Relaxed surfaces of NbTaC2 (P63/mmc)

Miller indices refer to the conventional cell with roughly a = 3.1 Å, c = 10.8 Å. A slab's termination, or an adsorbate's site, needn't be the most stable one. Unless it was free, the lattice is the bulk crystal's, which may come from another functional.

A (10-12) slab (20 C, 10 Nb and 10 Ta atoms), relaxed in r2SCAN:
40
Lattice="3.1315 0 0 0 11.8147 0 0 0 27.3211" pbc="T T F"
C 0 7.06 7.612
C 1.566 3.691 8.534
Ta 0 5.272 8.593
Nb 1.566 7.908 8.69
C 1.566 0.507 8.999
Nb 0 2.215 8.957
Ta 0 10.939 9.384
C 1.566 6.124 9.893
C 0 8.838 10.142
Ta 1.566 4.092 10.899
C 0 2.485 11.009
Nb 0 6.946 11.243
Nb 1.566 0.94 11.317
C 0 11.201 11.469
Ta 1.566 9.573 11.62
C 0 4.882 12.272
C 1.566 7.578 12.662
Ta 0 2.836 13.231
C 1.566 1.24 13.469
Nb 1.566 5.59 13.661
Nb 0 11.497 13.661
C 1.566 9.939 13.852
Ta 0 8.343 14.09
C 1.566 3.601 14.659
C 0 6.298 15.049
Ta 1.566 1.607 15.701
C 0 11.793 15.852
Nb 1.566 10.24 16.004
Nb 0 4.233 16.078
C 0 8.695 16.312
Ta 1.566 7.087 16.422
C 0 2.342 17.179
C 1.566 5.056 17.428
Ta 0 0.241 17.937
C 1.566 10.672 18.322
Nb 0 8.964 18.364
Nb 1.566 3.272 18.631
Ta 0 5.908 18.728
C 1.566 7.488 18.787
C 0 4.12 19.709
